Relaxed structures: I4/mmm In(110) on Fm-3m HoTe(100)

8 cells of In(110) on 5 of HoTe(100), with [001] along [01-3]; the film is strained by +2.9% and +2.0% in the plane and −4.0% along its normal. The learned potential PET-MAD placed the film on the substrate, for up to three pairs of terminations. DFT then relaxed up to 6 Å on each side of the interface, with the rest of the substrate held and the rest of the film rigid, and the same atoms of each slab alone.

The interface (Ho20In40Te20), relaxed in r2SCAN+rVV10:
80
Lattice="4.3053 8.6106 0 -8.6106 4.3053 0 0 0 35.84" pbc="T T F"
Te -4.296 4.272 7.053
Te 0.009 4.272 7.053
Te -4.296 8.577 7.053
Te 0.009 8.578 7.053
Te -4.296 12.883 7.053
Ho -2.144 2.12 7.742
Ho -6.449 6.425 7.742
Ho -2.144 6.425 7.742
Ho 2.161 6.425 7.742
Ho -2.144 10.73 7.742
Ho -4.297 4.268 10.159
Ho 0.009 4.268 10.159
Ho -4.297 8.573 10.159
Ho 0.009 8.573 10.159
Ho -4.297 12.879 10.159
Te -2.144 2.118 10.702
Te -6.449 6.424 10.702
Te -2.144 6.424 10.702
Te 2.161 6.424 10.702
Te -2.144 10.729 10.702
Te -0.001 4.274 13.518
Te -4.309 4.274 13.63
Te -4.304 8.579 13.632
Te -0.001 8.582 13.631
Te -4.307 12.882 13.631
Ho -2.149 2.126 13.683
Ho -6.464 6.432 13.683
Ho -2.149 6.421 13.684
Ho 2.145 6.423 13.683
Ho -2.154 10.733 13.671
Te -2.165 10.734 16.638
Te -2.13 2.094 16.66
Te -2.193 6.392 16.661
Te -6.441 6.464 16.661
Te 2.102 6.457 16.661
Ho -4.285 4.193 17.315
Ho -8.541 4.31 17.31
Ho -0.097 8.547 17.313
Ho -4.354 8.665 17.307
Ho -0.016 4.275 17.816
In -0.233 1.836 19.941
In -6.047 4.379 19.882
In -2.453 4.481 19.944
In 0.184 6.712 19.943
In -6.192 8.374 19.94
In -2.619 8.48 19.884
In 0.079 10.299 19.883
In -4.441 11.178 19.886
In -4.336 6.423 21.689
In 2.12 8.58 21.697
In -0.025 4.269 22.05
In -2.179 10.731 22.051
In -3.271 3.089 22.397
In -7.459 5.332 22.396
In -1.22 7.51 22.393
In -5.396 9.761 22.397
In -1.107 2.114 24.379
In -5.412 4.267 24.379
In -2.183 5.343 24.379
In 1.046 6.42 24.379
In -6.488 7.496 24.379
In -3.26 8.572 24.379
In -0.031 9.649 24.379
In -4.336 11.801 24.379
In -3.258 3.185 26.621
In -0.029 4.262 26.621
In -7.564 5.338 26.621
In -4.335 6.414 26.621
In -1.106 7.491 26.621
In 2.123 8.567 26.621
In -5.411 9.643 26.621
In -2.182 10.72 26.621
In -1.105 2.113 28.864
In -5.411 4.266 28.864
In -2.182 5.342 28.864
In 1.047 6.418 28.864
In -6.487 7.495 28.864
In -3.258 8.571 28.864
In -0.029 9.647 28.864
In -4.335 11.8 28.864

The strained slab of I4/mmm In(110) alone (In40), relaxed in r2SCAN+rVV10:
40
Lattice="4.3053 8.6106 0 -8.6106 4.3053 0 0 0 22.4" pbc="T T F"
In -0.762 2.15 6.821
In -5.219 4.009 6.813
In -2.176 5.014 6.806
In 0.684 6.439 6.814
In -6.509 7.885 6.808
In -3.465 8.897 6.806
In -0.314 9.48 6.802
In -4.052 12.034 6.834
In -4.331 6.447 8.912
In 2.118 8.594 8.929
In -3.196 3.075 9.106
In -7.41 5.422 9.116
In -1.252 7.476 9.1
In -5.444 9.815 9.114
In -0.017 4.297 9.184
In -2.161 10.75 9.184
In -1.068 2.144 11.228
In -5.374 4.297 11.228
In -2.145 5.373 11.228
In 1.084 6.449 11.228
In -6.45 7.526 11.228
In -3.221 8.602 11.228
In 0.008 9.678 11.228
In -4.297 11.831 11.228
In -3.22 3.215 13.471
In 0.009 4.291 13.471
In -7.525 5.368 13.471
In -4.296 6.444 13.471
In -1.067 7.52 13.471
In 2.162 8.597 13.471
In -5.373 9.673 13.471
In -2.144 10.749 13.471
In -1.067 2.143 15.714
In -5.372 4.295 15.714
In -2.143 5.372 15.714
In 1.086 6.448 15.714
In -6.449 7.524 15.714
In -3.22 8.601 15.714
In 0.009 9.677 15.714
In -4.296 11.83 15.714
